Relaxed surfaces of RuBiS (Pbca)

Miller indices refer to the conventional cell with roughly a = 11.7 Å, b = 6.3 Å, c = 6.4 Å. A slab's termination, or an adsorbate's site, needn't be the most stable one. Unless it was free, the lattice is the bulk crystal's, which may come from another functional.

A (010) slab (16 Bi, 16 Ru and 16 S atoms), relaxed in r2SCAN:
48
Lattice="6.2899 0 0 0 11.8571 0 0 0 25.5661" pbc="T T F"
Bi 3.173 2.162 7.201
Bi 6.262 8.091 7.201
S 1.72 5.111 7.293
S 1.425 11.039 7.293
Ru 3.792 4.747 8.148
Ru 5.643 10.676 8.148
Ru 0.789 1.104 8.343
Ru 2.356 7.032 8.343
Bi 6.279 3.766 8.8
Bi 3.156 9.694 8.8
S 4.816 0.815 8.942
S 4.618 6.744 8.942
S 1.723 0.828 10.339
S 1.422 6.757 10.339
Bi 3.148 3.79 10.475
Bi 6.287 9.718 10.475
Ru 3.888 1.188 11.115
Ru 5.547 7.116 11.115
Ru 0.725 4.774 11.317
Ru 2.42 10.702 11.317
Bi 0.031 2.14 11.991
Bi 3.114 8.069 11.991
S 4.823 5.145 12.086
S 4.612 11.073 12.086
S 1.678 5.145 13.48
S 1.467 11.073 13.48
Bi 3.176 2.14 13.575
Bi 6.259 8.069 13.575
Ru 3.87 4.774 14.249
Ru 5.565 10.702 14.249
Ru 0.743 1.188 14.451
Ru 2.402 7.116 14.451
Bi 0.003 3.79 15.091
Bi 3.142 9.718 15.091
S 4.868 0.828 15.227
S 4.567 6.757 15.227
S 1.672 0.815 16.624
S 1.473 6.744 16.624
Bi 3.134 3.766 16.766
Bi 0.011 9.694 16.766
Ru 3.934 1.104 17.223
Ru 5.501 7.032 17.223
Ru 0.647 4.747 17.418
Ru 2.498 10.676 17.418
S 4.865 5.111 18.273
S 4.57 11.039 18.273
Bi 0.028 2.162 18.365
Bi 3.117 8.091 18.365

A (100) slab (8 Bi, 8 Ru and 8 S atoms), relaxed in r2SCAN:
24
Lattice="6.2615 0 0 0 6.2899 0 0 0 24.6377" pbc="T T F"
Bi 2.342 3.13 7.187
Bi 0.789 6.275 7.187
Ru 3.204 0.829 8.261
Ru 6.188 3.974 8.261
S 5.42 1.739 8.481
S 3.973 4.884 8.481
S 2.241 1.427 10.151
S 0.89 4.572 10.151
Ru 0.115 2.375 10.524
Ru 3.016 5.52 10.524
Bi 3.907 3.081 11.483
Bi 5.485 6.226 11.483
Bi 0.777 3.081 13.155
Bi 2.354 6.226 13.155
Ru 3.246 2.375 14.114
Ru 6.146 5.52 14.114
S 5.372 1.427 14.487
S 4.02 4.572 14.487
S 2.289 1.739 16.156
S 0.842 4.884 16.156
Ru 0.073 0.829 16.377
Ru 3.057 3.974 16.377
Bi 5.473 3.13 17.45
Bi 3.92 6.275 17.45

A (111) slab (24 Bi, 24 Ru and 24 S atoms), relaxed in r2SCAN:
72
Lattice="8.8752 0 0 4.4175 12.6603 0 0 0 27.4124" pbc="T T F"
Bi 10.465 8.229 7.158
S 6.396 3.08 7.847
Bi 3.983 5.817 7.84
Bi 8.612 5.887 8.266
S 8.407 10.762 8.29
Ru 3.87 8.511 8.722
Bi 6.169 12.16 8.67
Ru 8.265 8.533 8.871
S 9.522 2.579 9.051
Ru 1.871 4.467 9.466
S 11.641 10.248 9.517
Ru 7.384 2.077 9.61
Ru 5.935 4.391 9.578
S 6.017 8.6 9.579
Ru 2.646 1.906 9.897
Bi 5.072 0.61 10.268
S 3.882 3.799 10.316
Ru 9.555 10.475 10.344
Ru 4.844 10.447 10.437
Bi 2.671 6.948 10.464
S 9.217 8.188 10.816
Bi 6.1 6.585 11.319
Bi 8.36 0.228 11.376
S 7.042 3.422 11.366
Bi 9.387 4.651 11.819
Bi 7.25 10.971 11.793
S 1.852 1.438 11.929
S 4.06 9.322 12.452
Ru 8.466 7.111 12.739
Bi 3.905 4.253 12.941
Ru 3.882 7.058 12.912
Bi 10.595 10.564 12.897
S 5.086 1.043 12.99
Ru 6.265 2.972 13.552
S 7.276 8.908 13.571
Ru 2.892 0.405 13.718
Ru 1.646 2.922 13.694
S 10.555 7.08 13.841
Ru 7.148 0.356 13.861
S 8.328 2.285 14.423
Bi 7.236 5.424 14.516
Ru 5.073 8.93 14.5
Bi 5.051 11.735 14.471
Ru 9.365 8.877 14.673
S 4.896 6.666 14.961
S 2.686 1.889 15.483
Bi 10.581 5.017 15.62
Bi 8.443 11.337 15.594
Bi 5.053 3.1 16.036
S 10.789 12.566 16.047
Bi 11.73 9.403 16.093
S 8.614 7.8 16.596
Bi 6.284 9.04 16.948
Ru 4.111 5.541 16.975
Bi 8.342 2.717 17.145
Ru 8.276 5.513 17.069
S 5.074 12.189 17.096
Ru 1.892 1.422 17.515
Ru 6.03 1.251 17.803
S 2.939 7.389 17.833
Ru 11.896 11.597 17.834
S 6.19 5.741 17.895
Ru 7.084 11.521 17.947
S 3.892 0.749 18.361
Ru 9.566 7.456 18.542
Bi 2.786 3.828 18.742
Ru 5.086 7.477 18.69
S 9.424 5.227 19.122
Bi 9.219 10.101 19.146
S 7.017 0.248 19.566
Bi 4.972 10.171 19.572
Bi 7.366 7.759 20.254

A (011) slab (24 Bi, 24 Ru and 24 S atoms), relaxed in r2SCAN:
72
Lattice="8.8752 0 0 0 11.8571 0 0 0 28.9184" pbc="T T F"
Bi 8.238 7.654 6.989
S 6.686 5.494 7.243
Ru 1.666 7.119 8.477
Ru 5.993 7.18 8.65
S 0.594 5.17 8.7
Bi 1.868 9.955 8.672
S 3.808 6.81 9.313
Bi 1.711 2.145 9.395
Ru 7.348 4.878 9.404
Bi 6.113 9.748 9.357
S 4.007 0.81 9.509
Ru 2.598 4.853 9.69
Bi 5.047 3.772 10.438
S 6.956 6.731 10.578
Bi 0.432 8.001 10.648
Ru 8.504 10.669 10.583
Ru 3.845 10.707 10.695
S 7.283 0.687 10.778
Ru 5.157 1.137 11.527
S 1.674 11.062 11.601
Ru 0.478 1.171 11.691
Bi 8.332 3.765 11.681
Bi 3.871 8.062 11.653
S 1.845 5.08 11.764
Bi 2.87 2.127 12.75
S 4.879 11.042 12.736
Ru 6.233 7.061 12.769
Bi 7.196 9.704 12.778
S 5.061 5.063 12.899
Ru 1.64 7.066 12.938
Ru 2.876 4.735 13.799
S 8.317 6.707 13.807
S 8.529 0.789 13.928
Bi 6.193 2.094 13.904
Bi 1.698 9.702 13.916
Ru 7.123 4.727 13.978
Ru 4.082 10.655 14.94
Bi 0.631 3.774 15.002
S 2.676 6.717 14.99
Bi 5.012 8.023 15.015
S 2.887 0.778 15.112
Ru 8.328 10.664 15.12
Ru 0.689 1.138 15.981
S 6.143 10.991 16.02
Ru 4.971 1.132 16.15
Bi 4.009 3.775 16.14
S 6.326 5.114 16.182
Bi 8.334 8.055 16.169
Ru 1.851 7.1 17.228
Bi 2.872 9.694 17.237
S 0.484 11.009 17.155
Bi 7.334 2.133 17.265
S 0.655 5.134 17.318
Ru 6.047 7.065 17.392
S 3.922 6.615 18.14
Ru 7.36 4.778 18.223
S 4.249 0.802 18.34
Bi 1.897 2.072 18.271
Ru 2.7 4.74 18.335
Bi 6.158 9.701 18.48
Ru 8.607 10.782 19.229
S 7.197 6.738 19.409
Bi 0.618 8.074 19.524
Ru 3.857 10.806 19.514
S 7.397 0.882 19.605
Bi 5.091 3.819 19.562
Bi 0.461 4.027 20.246
S 1.735 11.099 20.218
Ru 5.212 1.251 20.269
Ru 0.664 1.191 20.441
S 4.519 11.423 21.675
Bi 2.966 1.725 21.929
